Relaxed surfaces of Co3Al4 (R-3m)

Miller indices refer to the conventional cell with roughly a = 4.0 Å, c = 19.3 Å. A slab's termination, or an adsorbate's site, needn't be the most stable one. Unless it was free, the lattice is the bulk crystal's, which may come from another functional.

A (0001) slab with F added as an adsorbate (24 Al, 18 Co and 1 F atoms, net moment 8.3 μB), relaxed in r2SCAN with the first 21 atoms held:
43
Lattice="0 6.9333 0 -6.0044 3.4667 0 0 0 25.3638" pbc="T T F"
Al 0 0 5.802
Al -2.001 3.467 5.802
Al -4.003 6.933 5.802
Co -2.001 1.156 6.652
Co -4.003 4.622 6.652
Co 0 4.622 6.652
Al -4.003 2.311 7.275
Al 0 2.311 7.275
Al -2.001 5.778 7.275
Co 0 0 8.25
Co -2.001 3.467 8.25
Co -4.003 6.933 8.25
Al -2.001 1.156 9.05
Al -4.003 4.622 9.05
Al 0 4.622 9.05
Co -4.003 2.311 9.745
Co 0 2.311 9.745
Co -2.001 5.778 9.745
Al 0 0 10.688
Al -2.001 3.467 10.688
Al -4.003 6.933 10.688
Al -0.006 2.308 12.189
Al -1.998 5.78 12.203
Al -4.009 9.24 12.189
Co -5.997 3.471 13.116
Co -2.015 3.472 13.106
Co -4.006 6.919 13.106
Al -0.007 4.62 13.803
Al -2.007 8.084 13.803
Al -4.002 4.623 13.89
Co -0.002 2.301 14.629
Co -4.013 9.248 14.629
Co -2.001 5.778 14.687
Al -2.032 3.471 15.52
Al -4.015 6.904 15.52
Al -5.988 3.476 15.566
Co -0.012 4.608 16.192
Co -2.02 8.086 16.192
Co -4.046 4.597 16.418
Al -0.221 2.42 17.072
Al -4.019 8.999 17.072
Al -1.803 5.892 17.16
F -3.057 5.168 18.142

A (0001) slab with F added as an adsorbate (24 Al, 18 Co and 1 F atoms, net moment 9.4 μB), relaxed in r2SCAN with the first 21 atoms held:
43
Lattice="0 6.9333 0 -6.0044 3.4667 0 0 0 25.3638" pbc="T T F"
Al 0 0 5.802
Al -2.001 3.467 5.802
Al -4.003 6.933 5.802
Co -2.001 1.156 6.652
Co -4.003 4.622 6.652
Co 0 4.622 6.652
Al -4.003 2.311 7.275
Al 0 2.311 7.275
Al -2.001 5.778 7.275
Co 0 0 8.25
Co -2.001 3.467 8.25
Co -4.003 6.933 8.25
Al -2.001 1.156 9.05
Al -4.003 4.622 9.05
Al 0 4.622 9.05
Co -4.003 2.311 9.745
Co 0 2.311 9.745
Co -2.001 5.778 9.745
Al 0 0 10.688
Al -2.001 3.467 10.688
Al -4.003 6.933 10.688
Al -4.003 2.311 12.167
Al 0 2.311 12.198
Al -2.001 5.778 12.167
Co 0 0.005 13.117
Co -1.998 3.464 13.117
Co -4.007 6.931 13.117
Al -2 1.157 13.793
Al -4.005 4.623 13.793
Al 0 4.62 13.793
Co -4.003 2.311 14.589
Co -2.001 5.778 14.589
Co 0 2.311 14.694
Al 0 0.009 15.57
Al -1.994 3.462 15.57
Al -4.01 6.929 15.57
Co -3.982 4.61 16.183
Co 0 4.647 16.183
Co -2.023 8.077 16.183
Al -4.003 2.311 17.021
Al -2.001 5.778 17.021
Al 0 2.311 17.19
F 0 2.311 18.848

A (0001) slab with H added as an adsorbate (24 Al, 18 Co and 1 H atoms), relaxed in RPBE with the first 30 atoms held:
43
Lattice="0 7.0452 0 -6.1013 3.5226 0 0 0 25.5564" pbc="T T F"
Al 0 0 5.848
Al -2.034 3.523 5.848
Al -4.068 7.045 5.848
Co -2.034 1.174 6.712
Co -4.068 4.697 6.712
Co 0 4.697 6.712
Al -4.068 2.348 7.308
Al 0 2.348 7.308
Al -2.034 5.871 7.308
Co 0 0 8.327
Co -2.034 3.523 8.327
Co -4.068 7.045 8.327
Al -2.034 1.174 9.178
Al -4.068 4.697 9.178
Al 0 4.697 9.178
Co -4.068 2.348 9.796
Co 0 2.348 9.796
Co -2.034 5.871 9.796
Al 0 0 10.803
Al -2.034 3.523 10.803
Al -4.068 7.045 10.803
Al -4.068 2.348 12.254
Al 0 2.348 12.254
Al -2.034 5.871 12.254
Co 0 0 13.26
Co -2.034 3.523 13.26
Co -4.068 7.045 13.26
Al -2.034 1.174 13.879
Al -4.068 4.697 13.879
Al 0 4.697 13.879
Co -4.062 2.364 14.744
Co -6.095 5.867 14.743
Co -2.044 5.859 14.744
Al -2.032 3.522 15.75
Al -4.06 7.042 15.723
Al -6.095 10.563 15.723
Co -2.023 1.169 16.352
Co -4.065 4.695 16.437
Co -6.091 8.213 16.352
Al -0.008 2.353 17.205
Al -1.993 5.89 17.204
Al -4.064 9.349 17.204
H -4.504 4.949 17.921

A (11-20) slab (24 Al and 18 Co atoms, net moment 5 μB), relaxed in r2SCAN:
42
Lattice="6.8129 0 0 -2.3487 6.5183 0 0 0 24.0205" pbc="T T F"
Co 4.705 1.564 7.008
Al 0.075 2.596 6.964
Al 4.39 3.922 6.964
Co -0.241 4.954 7.008
Co 0 0 7.06
Al 2.389 0.882 7.053
Al 2.075 5.636 7.053
Co 1.018 1.593 8.945
Co 3.446 4.926 8.945
Al 3.323 2.431 9.013
Co -1.174 3.259 9.028
Al 1.141 4.087 9.013
Al 5.528 0.796 9.065
Al -1.064 5.722 9.065
Co 0 0 11.003
Al 2.331 0.832 11.005
Co 4.595 1.677 11.032
Al 0.075 2.468 10.999
Al 4.39 4.05 10.999
Co -0.13 4.841 11.032
Al 2.133 5.686 11.005
Al 5.564 0.791 13.021
Co 1.044 1.582 12.988
Al 3.307 2.427 13.016
Co -1.174 3.259 13.017
Al 1.157 4.091 13.016
Co 3.42 4.936 12.988
Al -1.1 5.727 13.021
Co 0 0 14.993
Al 2.315 0.828 15.007
Al 0.111 2.463 14.956
Al 4.354 4.055 14.956
Al 2.149 5.691 15.007
Co 4.62 1.667 15.075
Co -0.156 4.852 15.075
Co 0.933 1.695 17.013
Al 3.249 2.377 16.967
Co -1.174 3.259 16.961
Al 1.215 4.141 16.967
Co 3.531 4.823 17.013
Al 5.564 0.663 17.057
Al -1.1 5.855 17.057

A (01-15) slab (16 Al and 12 Co atoms, net moment 5.8 μB), relaxed in r2SCAN:
28
Lattice="4.0002 0 0 2.0001 8.6266 0 0 0 23.5881" pbc="T T F"
Co 2 0.296 7.275
Al 4 1.691 7.3
Al 2 7.588 7.448
Al 2 4.801 8.038
Co 4 6.306 8.074
Co 4 3.672 8.62
Al 2 2.217 8.877
Al 4 8.204 9.579
Co 2 6.644 9.725
Al 4 5.395 10.314
Co 2 3.998 10.525
Al 4 2.557 10.74
Co 2 1.322 11.188
Al 2 8.463 11.42
Al 2 5.823 12.168
Co 4 4.338 12.4
Al 2 3.103 12.848
Co 4 1.662 13.063
Al 2 0.266 13.274
Co 2 7.642 13.863
Al 4 6.083 14.009
Al 4 3.443 14.711
Co 2 1.988 14.968
Co 4 7.98 15.514
Al 4 0.859 15.55
Al 2 6.699 16.14
Al 2 3.969 16.288
Co 4 5.364 16.313

A (01-12) slab (32 Al and 24 Co atoms, net moment 4.1 μB), relaxed in r2SCAN:
56
Lattice="6.8129 0 0 0 8.0004 0 0 0 27.0566" pbc="T T F"
Co 0.023 0 7.332
Al 5.474 2.105 7.748
Al 5.474 5.896 7.748
Al 2.486 0 7.816
Al 2.326 4 7.992
Co 1.005 1.918 8.533
Co 1.005 6.083 8.533
Co 4.725 0 8.6
Co 4.561 4 8.732
Al 3.339 1.958 9.416
Al 0.055 4 9.41
Al 3.339 6.043 9.416
Al 0.11 0 9.667
Co 5.658 2.018 10.279
Co 5.658 5.982 10.279
Al 4.435 0 11.012
Al 1.158 2.026 11.09
Al 4.398 4 11.066
Al 1.158 5.974 11.09
Co 6.683 0 11.948
Co 3.436 1.987 11.908
Co 6.683 4 11.851
Co 3.436 6.013 11.908
Al 2.158 0 12.674
Al 2.15 4 12.653
Al 5.699 2.012 12.758
Al 5.699 5.988 12.758
Co 4.471 0 13.523
Co 4.457 4 13.534
Al 3.229 1.988 14.298
Al 3.229 6.012 14.298
Al 6.778 0 14.403
Al 6.771 4 14.383
Co 5.493 2.013 15.149
Co 2.246 4 15.109
Co 5.493 5.987 15.149
Co 2.245 0 15.205
Al 4.531 0 15.991
Al 0.958 1.974 15.967
Al 4.494 4 16.045
Al 0.958 6.027 15.967
Co 3.27 1.982 16.778
Co 3.27 6.018 16.778
Al 2.005 4 17.39
Al 2.06 0 17.647
Al 5.59 2.043 17.641
Al 5.59 5.958 17.641
Co 4.368 0 18.325
Co 1.111 2.083 18.523
Co 4.204 4 18.457
Co 1.111 5.918 18.523
Al 6.603 0 19.065
Al 6.443 4 19.241
Al 3.455 1.895 19.308
Al 3.455 6.105 19.308
Co 2.092 4 19.725

A (21-31) slab (32 Al and 24 Co atoms, net moment 7.1 μB), relaxed in r2SCAN:
56
Lattice="6.8129 0 0 3.2899 9.9799 0 0 0 24.1573" pbc="T T F"
Al 6.797 2.43 7.117
Co 4.65 1.486 7.163
Al 2.291 0.73 7.423
Co 10.002 9.962 7.532
Al 7.688 9.067 7.727
Co 5.402 8.33 7.849
Al 3.169 7.483 7.98
Al 5.752 6.026 8.289
Co 3.502 5.188 8.444
Al 8.015 4.422 8.731
Co 5.668 3.635 8.781
Al 3.38 2.765 8.94
Co 1.082 1.979 9.117
Al 5.57 1.211 9.369
Co 9.051 8.828 9.745
Al 4.524 9.604 9.659
Al 6.766 7.994 9.978
Co 4.452 7.189 10.144
Al 2.144 6.391 10.277
Co 6.689 5.566 10.441
Al 4.409 4.766 10.605
Al 6.874 3.228 10.917
Co 4.603 2.445 11.114
Al 2.344 1.616 11.256
Co 6.82 0.808 11.427
Al 7.775 9.965 11.6
Co 5.501 9.149 11.782
Al 3.208 8.367 11.909
Al 5.72 6.81 12.248
Co 3.428 6.028 12.376
Al 7.966 5.213 12.557
Co 5.631 4.389 12.73
Al 3.295 3.582 12.902
Co 1.035 2.752 13.044
Al 5.578 1.969 13.24
Al 1.229 0.431 13.552
Co 9.052 9.611 13.717
Al 6.784 8.786 13.881
Co 4.476 7.989 14.013
Al 8.975 7.183 14.179
Co 6.691 6.349 14.413
Al 4.404 5.573 14.499
Al 6.882 3.986 14.788
Co 4.556 3.218 15.04
Al 2.258 2.433 15.217
Al 4.437 0.776 15.427
Co 6.784 1.562 15.376
Co 2.136 0.009 15.713
Al 3.177 9.151 15.868
Al 5.759 7.695 16.177
Co 3.527 6.847 16.308
Al 8.054 6.111 16.431
Co 5.74 5.215 16.625
Al 3.348 4.467 16.735
Al 5.654 2.767 17.04
Co 7.802 3.711 16.995

A (01-18) slab (24 Al and 18 Co atoms, net moment 7.7 μB), relaxed in r2SCAN:
42
Lattice="4.0002 0 0 0 11.2438 0 0 0 24.0524" pbc="T T F"
Al 0 6.791 6.914
Al 0 9.606 6.959
Co 2 10.943 7.034
Al 0 4.034 7.091
Co 2 5.485 7.108
Co 2 8.226 7.22
Al 0 1.07 7.287
Co 0 8.164 8.946
Al 2 1.156 9.037
Al 2 3.962 8.971
Co 0 2.635 9.074
Co 0 5.423 9.094
Al 2 9.701 9.141
Al 2 6.792 9.152
Al 0 1.099 10.952
Co 2 2.563 11.02
Co 2 5.312 10.984
Al 0 9.562 10.993
Al 0 4.012 11.112
Al 0 6.809 11.105
Co 2 11.045 11.11
Co 0 2.48 12.942
Al 2 6.716 12.947
Al 2 9.513 12.94
Co 0 10.962 13.033
Al 2 1.182 13.1
Al 2 3.963 13.059
Co 0 8.213 13.068
Al 0 3.824 14.912
Al 0 6.733 14.9
Al 0 1.125 15.015
Co 2 8.102 14.958
Co 2 10.89 14.979
Co 2 5.361 15.107
Al 0 9.563 15.081
Al 2 1.211 16.766
Co 0 5.299 16.833
Co 0 8.04 16.945
Co 0 2.582 17.018
Al 2 9.491 16.961
Al 2 3.919 17.093
Al 2 6.734 17.139

A (12-32) slab (32 Al and 24 Co atoms, net moment 9 μB), relaxed in r2SCAN with the first 21 atoms held:
56
Lattice="7.9005 0 0 -1.8243 8.6655 0 0 0 24.0878" pbc="T T F"
Al 6.052 3.143 10.258
Al 1.972 3.233 10.279
Co 4.051 4.546 10.591
Al 2.05 5.949 10.924
Al 6.129 5.858 10.902
Co 4.168 7.233 11.228
Co 0.084 7.328 11.251
Al 7.847 0.037 11.577
Al 2.202 8.612 11.555
Co 2.025 1.35 11.888
Al 4.104 2.662 12.2
Al 0.024 2.753 12.221
Co 2.143 4.037 12.526
Co 5.959 4.131 12.548
Al 0.177 5.416 12.853
Al 3.998 5.506 12.874
Co 6.076 6.819 13.186
Al 0.254 8.131 13.497
Al 4.075 8.222 13.518
Co 0.117 0.841 13.823
Co 3.933 0.935 13.845
Al 6.261 6.735 7.081
Al 2.021 6.949 7.221
Co 4.22 8.081 7.339
Co 0.096 8.336 7.338
Al 4.064 0.86 7.698
Al -0.063 0.965 7.661
Co 2.033 2.293 8.024
Al 4.173 3.592 8.272
Al -0.038 3.705 8.332
Co 2.148 4.902 8.539
Co 5.966 5.072 8.693
Al 0.167 6.337 8.993
Al 4.003 6.398 8.994
Co 6.066 7.746 9.332
Al 2.092 0.349 9.601
Al 5.908 0.479 9.631
Co 0.126 1.766 9.902
Co 3.929 1.851 9.93
Al 6.03 2.212 14.135
Al 1.963 2.346 14.149
Co 4.05 3.625 14.455
Al 6.17 4.898 14.677
Al 2.044 5.019 14.807
Co 4.22 6.269 15.175
Co 0.023 6.497 15.345
Al 2.266 7.648 15.432
Al 5.935 7.877 15.495
Co 2.044 0.445 15.749
Al -0.028 1.908 16.038
Al 4.156 1.76 16.107
Co 2.112 2.997 16.406
Co 5.919 3.359 16.474
Al 0.273 4.458 16.73
Al 3.79 4.573 16.791
Co 6.013 5.793 16.845

A (0 1 -1 14) slab (36 Al and 27 Co atoms, net moment 8.9 μB), relaxed in r2SCAN:
63
Lattice="4.0002 0 0 0 17.3908 0 0 0 26.2663" pbc="T T F"
Al 0 6.101 7.113
Co 2 7.546 7.414
Al 0 8.857 7.519
Co 2 10.227 8.136
Al 0 11.666 8.182
Al 2 2.955 8.357
Co 2 12.941 8.575
Co 0 4.346 8.745
Al 2 5.644 8.887
Al 0 14.227 9.141
Co 0 7.074 9.355
Al 0 17.182 9.592
Al 2 8.39 9.691
Co 0 9.793 9.781
Co 2 1.147 10.012
Al 0 2.432 10.147
Al 2 11.252 10.337
Co 2 3.87 10.628
Al 2 13.907 10.862
Al 0 5.233 10.979
Co 2 6.543 11.167
Co 0 15.334 11.237
Al 2 16.64 11.439
Al 0 8.007 11.6
Co 0 0.643 11.894
Al 0 10.689 12.102
Al 2 2.025 12.26
Co 0 3.33 12.422
Co 2 12.116 12.559
Al 0 13.425 12.728
Al 2 4.735 12.896
Co 2 14.816 13.133
Al 2 7.507 13.371
Al 0 16.208 13.539
Co 2 0.126 13.707
Co 0 8.912 13.844
Al 2 10.217 14.006
Al 0 1.553 14.164
Co 0 11.599 14.372
Al 0 4.235 14.666
Al 2 12.993 14.827
Co 0 14.299 15.029
Co 2 5.699 15.099
Al 0 7.009 15.287
Al 2 15.726 15.404
Co 2 8.372 15.638
Al 2 0.99 15.929
Al 0 9.81 16.12
Co 2 11.095 16.255
Co 0 2.449 16.485
Al 2 3.852 16.576
Al 0 12.451 16.674
Co 0 5.168 16.911
Al 0 15.406 17.126
Al 2 6.598 17.38
Co 0 7.896 17.522
Co 2 16.692 17.691
Al 2 9.287 17.909
Al 0 0.577 18.085
Co 2 2.015 18.13
Al 0 3.385 18.748
Co 2 4.697 18.852
Al 0 6.141 19.154

A (0 2 -2 13) slab (40 Al and 30 Co atoms, net moment 13.4 μB), relaxed in r2SCAN:
70
Lattice="4.0002 0 0 2.0001 19.7404 0 0 0 24.8914" pbc="T T F"
Co 2 0.095 7.105
Al 2 18.489 7.139
Al 4 1.484 7.3
Al 2 15.677 7.357
Co 4 17.141 7.522
Co 4 14.387 7.662
Al 2 12.937 7.778
Co 4 8.552 8.147
Al 2 7.209 8.207
Al 2 9.946 8.27
Al 2 4.384 8.427
Co 4 5.86 8.654
Co 4 3.217 8.9
Al 2 1.732 8.972
Co 2 17.237 9.253
Al 4 18.786 9.304
Co 2 14.508 9.646
Al 4 15.879 9.574
Al 4 13.037 9.658
Co 2 11.716 9.867
Al 4 10.244 9.973
Co 2 5.988 10.335
Al 4 7.55 10.364
Co 2 3.299 10.817
Al 4 4.71 10.798
Al 4 1.842 10.864
Co 2 0.557 11.156
Al 2 18.812 11.167
Co 4 14.572 11.54
Al 2 16.073 11.523
Co 4 11.827 11.824
Al 2 13.279 11.772
Al 2 10.364 11.883
Al 2 7.591 12.213
Co 4 9.093 12.159
Co 4 3.394 12.732
Al 2 4.896 12.678
Al 2 2.122 13.009
Co 4 0.659 13.068
Al 4 18.948 13.12
Al 4 16.154 13.368
Co 2 17.655 13.352
Co 2 11.929 13.735
Al 4 13.415 13.725
Al 4 10.644 14.027
Al 4 7.777 14.094
Co 2 9.188 14.074
Al 4 4.937 14.527
Co 2 6.499 14.556
Al 4 2.243 14.918
Co 2 0.77 15.024
Co 4 17.719 15.246
Al 2 19.191 15.234
Al 2 16.348 15.317
Al 2 13.441 15.587
Co 4 14.99 15.638
Al 2 10.755 15.919
Co 4 9.27 15.991
Co 4 6.627 16.238
Al 2 8.103 16.464
Al 2 2.54 16.621
Co 4 3.935 16.745
Al 2 5.278 16.685
Al 4 19.29 17.113
Co 2 17.84 17.229
Co 2 15.087 17.37
Al 4 16.55 17.534
Al 4 11.003 17.592
Co 2 12.392 17.786
Al 4 13.738 17.752

A (10-11) slab (16 Al and 12 Co atoms, net moment 1.7 μB), relaxed in r2SCAN:
28
Lattice="4.0002 0 0 -2.0001 6.5127 0 0 0 26.8393" pbc="T T F"
Al 2 0.607 7.122
Co 0 4.82 7.446
Al 0 2.438 8.021
Co 2 6.498 8.265
Al 2 4.114 8.723
Co 2 1.723 9.159
Al 0 5.843 9.611
Al 0 1.289 10.428
Co 2 5.438 10.831
Al 2 3.058 11.27
Co 2 0.626 11.715
Al 0 4.697 12.144
Co 0 2.31 12.588
Al 2 6.437 13.006
Al 2 1.919 13.834
Co 0 6.045 14.251
Al 0 3.658 14.696
Co 0 1.217 15.124
Al 2 5.298 15.569
Co 2 2.918 16.008
Al 2 0.554 16.411
Al 0 2.512 17.229
Co 0 0.12 17.68
Al 2 4.242 18.116
Co 2 1.857 18.574
Al 0 5.917 18.819
Co 0 3.535 19.393
Al 0 1.235 19.717

A (21-37) slab (36 Al and 27 Co atoms, net moment 10.8 μB), relaxed in r2SCAN with the first 25 atoms held:
63
Lattice="8.8554 0 0 -2.5311 8.486 0 0 0 24.7968" pbc="T T F"
Co 5.421 5.388 10.435
Al 1.061 6.752 10.556
Co 5.526 8.138 10.695
Al 3.661 1.043 10.837
Al 3.567 3.942 11.215
Co -0.829 5.332 11.357
Al 3.636 6.719 11.496
Co -0.724 8.082 11.617
Al 6.303 0.96 11.738
Co 1.912 2.346 11.877
Al 6.372 3.737 12.019
Al 6.277 6.636 12.397
Co 1.882 8.026 12.539
Al 0.022 0.927 12.678
Co 4.517 2.29 12.799
Al 0.158 3.654 12.92
Co 4.622 5.041 13.059
Al 0.227 6.431 13.201
Al 2.663 0.844 13.579
Co 7.123 2.234 13.721
Al 2.732 3.621 13.86
Co 7.228 4.984 13.981
Al 2.868 6.348 14.102
Co -1.523 7.735 14.241
Al 5.468 0.639 14.383
Al -0.681 6.983 7.188
Al 1.747 1.473 7.366
Al 1.505 4.421 7.761
Co 6.225 5.823 7.853
Al 1.847 7.058 8.062
Co -2.5 8.416 8.068
Co 0.053 2.704 8.292
Al 4.514 1.306 8.375
Al 4.56 4.169 8.483
Al 4.436 7.091 8.856
Co 0.144 8.434 8.891
Al 7.133 1.335 9.202
Co 2.717 2.732 9.191
Al 7.25 4.094 9.378
Co 2.831 5.444 9.422
Al -1.566 6.852 9.717
Al 0.895 1.232 10.021
Co 5.338 2.636 10.111
Al 0.924 4.01 10.354
Al 5.38 3.531 14.781
Co 0.997 4.966 14.97
Al 5.473 6.304 14.994
Al 8.074 0.496 15.242
Co 1.051 7.685 15.203
Co 3.692 1.945 15.541
Al -0.702 3.334 15.451
Al -0.819 6.286 15.967
Al 1.754 0.661 16.102
Co 3.683 7.532 16.144
Co 6.429 1.822 16.336
Al 2.033 3.361 16.553
Co 6.479 4.545 16.728
Co 1.803 6.072 16.768
Al 4.583 0.348 17.059
Al 4.26 5.542 17.247
Co -0.126 1.971 17.251
Al 4.73 3.028 17.404
Co 0.005 4.491 17.409

A (0 1 -1 11) slab (28 Al and 21 Co atoms, net moment 7.9 μB), relaxed in r2SCAN:
49
Lattice="4.0002 0 0 2.0001 14.2278 0 0 0 24.6664" pbc="T T F"
Al 4 7.489 7.128
Co 2 8.966 7.299
Al 4 10.279 7.275
Al 4 13.118 7.697
Co 2 11.689 7.767
Co 4 0.206 7.951
Al 2 1.534 8.412
Al 2 4.525 8.602
Co 4 5.904 8.914
Al 2 7.204 8.932
Co 4 8.663 9.266
Al 2 10.007 9.495
Co 4 11.402 9.454
Al 2 12.912 9.862
Al 4 1.371 10.152
Co 2 2.825 10.402
Al 4 4.138 10.489
Co 2 5.575 10.817
Al 4 6.985 11.072
Co 2 8.293 11.11
Al 4 9.765 11.429
Al 4 12.511 11.665
Al 2 1.053 12.048
Co 2 13.967 11.999
Co 4 2.477 12.333
Al 2 3.901 12.618
Co 4 5.215 12.668
Al 2 6.67 13.001
Al 2 9.416 13.237
Co 4 10.888 13.556
Al 2 12.196 13.595
Co 4 13.606 13.849
Al 4 0.816 14.177
Co 2 2.128 14.264
Al 4 3.582 14.514
Al 4 6.269 14.805
Co 2 7.779 15.213
Al 4 9.174 15.171
Co 2 10.518 15.4
Al 4 11.977 15.734
Co 2 13.277 15.752
Al 2 0.428 16.064
Al 2 3.419 16.254
Co 4 4.747 16.716
Co 4 7.492 16.9
Al 2 6.063 16.969
Al 2 8.903 17.391
Co 4 10.215 17.367
Al 2 11.692 17.539

A (0001) slab with N added as an adsorbate (24 Al, 18 Co and 1 N atoms), relaxed in RPBE with the first 30 atoms held:
43
Lattice="0 7.0452 0 -6.1013 3.5226 0 0 0 25.5564" pbc="T T F"
Al 0 0 5.848
Al -2.034 3.523 5.848
Al -4.068 7.045 5.848
Co -2.034 1.174 6.712
Co -4.068 4.697 6.712
Co 0 4.697 6.712
Al -4.068 2.348 7.308
Al 0 2.348 7.308
Al -2.034 5.871 7.308
Co 0 0 8.327
Co -2.034 3.523 8.327
Co -4.068 7.045 8.327
Al -2.034 1.174 9.178
Al -4.068 4.697 9.178
Al 0 4.697 9.178
Co -4.068 2.348 9.796
Co 0 2.348 9.796
Co -2.034 5.871 9.796
Al 0 0 10.803
Al -2.034 3.523 10.803
Al -4.068 7.045 10.803
Al -4.068 2.348 12.254
Al 0 2.348 12.254
Al -2.034 5.871 12.254
Co 0 0 13.26
Co -2.034 3.523 13.26
Co -4.068 7.045 13.26
Al -2.034 1.174 13.879
Al -4.068 4.697 13.879
Al 0 4.697 13.879
Co -2.037 5.869 14.729
Co -4.083 2.361 14.775
Co -6.098 5.851 14.775
Al -2.027 3.495 15.722
Al -0.033 7.026 15.746
Al -4.088 7.065 15.722
Co -3.968 4.754 16.313
Co -0.027 4.613 16.372
Co -2.12 8.238 16.372
Al -1.996 5.893 17.169
Al -0.045 2.212 17.298
Al -4.208 9.423 17.298
N -5.13 4.084 17.553

A (0001) slab with N added as an adsorbate (24 Al, 18 Co and 1 N atoms), relaxed in RPBE with the first 30 atoms held:
43
Lattice="0 7.0452 0 -6.1013 3.5226 0 0 0 25.5564" pbc="T T F"
Al 0 0 5.848
Al -2.034 3.523 5.848
Al -4.068 7.045 5.848
Co -2.034 1.174 6.712
Co -4.068 4.697 6.712
Co 0 4.697 6.712
Al -4.068 2.348 7.308
Al 0 2.348 7.308
Al -2.034 5.871 7.308
Co 0 0 8.327
Co -2.034 3.523 8.327
Co -4.068 7.045 8.327
Al -2.034 1.174 9.178
Al -4.068 4.697 9.178
Al 0 4.697 9.178
Co -4.068 2.348 9.796
Co 0 2.348 9.796
Co -2.034 5.871 9.796
Al 0 0 10.803
Al -2.034 3.523 10.803
Al -4.068 7.045 10.803
Al -4.068 2.348 12.254
Al 0 2.348 12.254
Al -2.034 5.871 12.254
Co 0 0 13.26
Co -2.034 3.523 13.26
Co -4.068 7.045 13.26
Al -2.034 1.174 13.879
Al -4.068 4.697 13.879
Al 0 4.697 13.879
Co -4.04 2.36 14.763
Co -2.055 5.868 14.76
Co -0.005 2.377 14.929
Al -6.096 10.467 15.635
Al -4.009 7.122 15.678
Al -2.071 3.6 15.755
Co -1.952 1.256 16.375
Co -4.172 4.783 16.413
Co -0.012 4.775 16.354
N -0.064 1.392 16.765
Al -2.085 5.888 17.213
Al -4.057 9.375 17.206
Al -5.746 6.473 17.636
